Relaxed structures from a DFT study of RuAl (Pm-3m); in hydrostatic tension

They can include metastable forms, forms that only their symmetry keeps from distorting, and reference structures, such as a clean host or a free molecule. Many lattices were held, and may come from another functional.

The crystal (RuAl), relaxed in r2SCAN with its hydrostatic tensile strain held at 0.8%:
{"group": "Pm-3m", "cell": {"a": 3.005}, "sites": [["Al", "1b", 0.5, 0.5, 0.5], ["Ru", "1a", 0, 0, 0]]}

The crystal (RuAl), relaxed in r2SCAN with its hydrostatic tensile strain held at 2%:
{"group": "Pm-3m", "cell": {"a": 3.041}, "sites": [["Al", "1b", 0.5, 0.5, 0.5], ["Ru", "1a", 0, 0, 0]]}

The crystal (RuAl), relaxed in r2SCAN with its hydrostatic tensile strain held at 4%:
{"group": "Pm-3m", "cell": {"a": 3.1}, "sites": [["Al", "1b", 0.5, 0.5, 0.5], ["Ru", "1a", 0, 0, 0]]}

The crystal (RuAl), relaxed in r2SCAN with its hydrostatic tensile strain held at 6%:
{"group": "Pm-3m", "cell": {"a": 3.16}, "sites": [["Al", "1b", 0.5, 0.5, 0.5], ["Ru", "1a", 0, 0, 0]]}

The crystal (RuAl), relaxed in r2SCAN with its hydrostatic tensile strain held at 8%:
{"group": "Pm-3m", "cell": {"a": 3.219}, "sites": [["Al", "1b", 0.5, 0.5, 0.5], ["Ru", "1a", 0, 0, 0]]}

The crystal (RuAl), relaxed in r2SCAN with its hydrostatic tensile strain held at 10%:
{"group": "Pm-3m", "cell": {"a": 3.279}, "sites": [["Al", "1b", 0.5, 0.5, 0.5], ["Ru", "1a", 0, 0, 0]]}

The crystal (RuAl), relaxed in r2SCAN with its hydrostatic tensile strain held at 12%:
{"group": "Pm-3m", "cell": {"a": 3.339}, "sites": [["Al", "1b", 0.5, 0.5, 0.5], ["Ru", "1a", 0, 0, 0]]}

The crystal (RuAl), relaxed in r2SCAN with its hydrostatic tensile strain held at 14%:
{"group": "Pm-3m", "cell": {"a": 3.398}, "sites": [["Al", "1b", 0.5, 0.5, 0.5], ["Ru", "1a", 0, 0, 0]]}

The crystal (RuAl), relaxed in r2SCAN with its hydrostatic tensile strain held at 16%:
{"group": "Pm-3m", "cell": {"a": 3.458}, "sites": [["Al", "1b", 0.5, 0.5, 0.5], ["Ru", "1a", 0, 0, 0]]}

The crystal (RuAl), relaxed in r2SCAN with its hydrostatic tensile strain held at 18%:
{"group": "Pm-3m", "cell": {"a": 3.518}, "sites": [["Al", "1b", 0.5, 0.5, 0.5], ["Ru", "1a", 0, 0, 0]]}

The crystal (RuAl), relaxed in r2SCAN with its hydrostatic tensile strain held at 20%:
{"group": "Pm-3m", "cell": {"a": 3.577}, "sites": [["Al", "1b", 0.5, 0.5, 0.5], ["Ru", "1a", 0, 0, 0]]}

The crystal (RuAl), relaxed in PBEsol with its hydrostatic tensile strain held at 0.8%:
{"group": "Pm-3m", "cell": {"a": 3.001}, "sites": [["Al", "1b", 0.5, 0.5, 0.5], ["Ru", "1a", 0, 0, 0]]}

The crystal (RuAl), relaxed in PBEsol with its hydrostatic tensile strain held at 2%:
{"group": "Pm-3m", "cell": {"a": 3.036}, "sites": [["Al", "1b", 0.5, 0.5, 0.5], ["Ru", "1a", 0, 0, 0]]}

The crystal (RuAl), relaxed in PBEsol with its hydrostatic tensile strain held at 4%:
{"group": "Pm-3m", "cell": {"a": 3.096}, "sites": [["Al", "1b", 0.5, 0.5, 0.5], ["Ru", "1a", 0, 0, 0]]}

The crystal (RuAl), relaxed in PBEsol with its hydrostatic tensile strain held at 6%:
{"group": "Pm-3m", "cell": {"a": 3.156}, "sites": [["Al", "1b", 0.5, 0.5, 0.5], ["Ru", "1a", 0, 0, 0]]}

The crystal (RuAl), relaxed in PBEsol with its hydrostatic tensile strain held at 8%:
{"group": "Pm-3m", "cell": {"a": 3.215}, "sites": [["Al", "1b", 0.5, 0.5, 0.5], ["Ru", "1a", 0, 0, 0]]}

The crystal (RuAl), relaxed in PBEsol with its hydrostatic tensile strain held at 10%:
{"group": "Pm-3m", "cell": {"a": 3.275}, "sites": [["Al", "1b", 0.5, 0.5, 0.5], ["Ru", "1a", 0, 0, 0]]}

The crystal (RuAl), relaxed in PBEsol with its hydrostatic tensile strain held at 12%:
{"group": "Pm-3m", "cell": {"a": 3.334}, "sites": [["Al", "1b", 0.5, 0.5, 0.5], ["Ru", "1a", 0, 0, 0]]}

The crystal (RuAl), relaxed in PBEsol with its hydrostatic tensile strain held at 14%:
{"group": "Pm-3m", "cell": {"a": 3.394}, "sites": [["Al", "1b", 0.5, 0.5, 0.5], ["Ru", "1a", 0, 0, 0]]}

The crystal (RuAl), relaxed in PBEsol with its hydrostatic tensile strain held at 16%:
{"group": "Pm-3m", "cell": {"a": 3.453}, "sites": [["Al", "1b", 0.5, 0.5, 0.5], ["Ru", "1a", 0, 0, 0]]}

The crystal (RuAl), relaxed in PBEsol with its hydrostatic tensile strain held at 18%:
{"group": "Pm-3m", "cell": {"a": 3.513}, "sites": [["Al", "1b", 0.5, 0.5, 0.5], ["Ru", "1a", 0, 0, 0]]}

The crystal (RuAl), relaxed in PBEsol with its hydrostatic tensile strain held at 20%:
{"group": "Pm-3m", "cell": {"a": 3.572}, "sites": [["Al", "1b", 0.5, 0.5, 0.5], ["Ru", "1a", 0, 0, 0]]}

The crystal (RuAl), relaxed in RPBE with its hydrostatic tensile strain held at 0.8%:
{"group": "Pm-3m", "cell": {"a": 3.045}, "sites": [["Al", "1b", 0.5, 0.5, 0.5], ["Ru", "1a", 0, 0, 0]]}

The crystal (RuAl), relaxed in RPBE with its hydrostatic tensile strain held at 2%:
{"group": "Pm-3m", "cell": {"a": 3.081}, "sites": [["Al", "1b", 0.5, 0.5, 0.5], ["Ru", "1a", 0, 0, 0]]}

The crystal (RuAl), relaxed in RPBE with its hydrostatic tensile strain held at 4%:
{"group": "Pm-3m", "cell": {"a": 3.141}, "sites": [["Al", "1b", 0.5, 0.5, 0.5], ["Ru", "1a", 0, 0, 0]]}

The crystal (RuAl), relaxed in RPBE with its hydrostatic tensile strain held at 6%:
{"group": "Pm-3m", "cell": {"a": 3.202}, "sites": [["Al", "1b", 0.5, 0.5, 0.5], ["Ru", "1a", 0, 0, 0]]}

The crystal (RuAl), relaxed in RPBE with its hydrostatic tensile strain held at 8%:
{"group": "Pm-3m", "cell": {"a": 3.262}, "sites": [["Al", "1b", 0.5, 0.5, 0.5], ["Ru", "1a", 0, 0, 0]]}

The crystal (RuAl), relaxed in RPBE with its hydrostatic tensile strain held at 10%:
{"group": "Pm-3m", "cell": {"a": 3.322}, "sites": [["Al", "1b", 0.5, 0.5, 0.5], ["Ru", "1a", 0, 0, 0]]}

The crystal (RuAl), relaxed in RPBE with its hydrostatic tensile strain held at 12%:
{"group": "Pm-3m", "cell": {"a": 3.383}, "sites": [["Al", "1b", 0.5, 0.5, 0.5], ["Ru", "1a", 0, 0, 0]]}

The crystal (RuAl), relaxed in RPBE with its hydrostatic tensile strain held at 14%:
{"group": "Pm-3m", "cell": {"a": 3.443}, "sites": [["Al", "1b", 0.5, 0.5, 0.5], ["Ru", "1a", 0, 0, 0]]}

The crystal (RuAl), relaxed in RPBE with its hydrostatic tensile strain held at 16%:
{"group": "Pm-3m", "cell": {"a": 3.504}, "sites": [["Al", "1b", 0.5, 0.5, 0.5], ["Ru", "1a", 0, 0, 0]]}

The crystal (RuAl), relaxed in RPBE with its hydrostatic tensile strain held at 18%:
{"group": "Pm-3m", "cell": {"a": 3.564}, "sites": [["Al", "1b", 0.5, 0.5, 0.5], ["Ru", "1a", 0, 0, 0]]}

The crystal (RuAl), relaxed in RPBE with its hydrostatic tensile strain held at 20%:
{"group": "Pm-3m", "cell": {"a": 3.624}, "sites": [["Al", "1b", 0.5, 0.5, 0.5], ["Ru", "1a", 0, 0, 0]]}
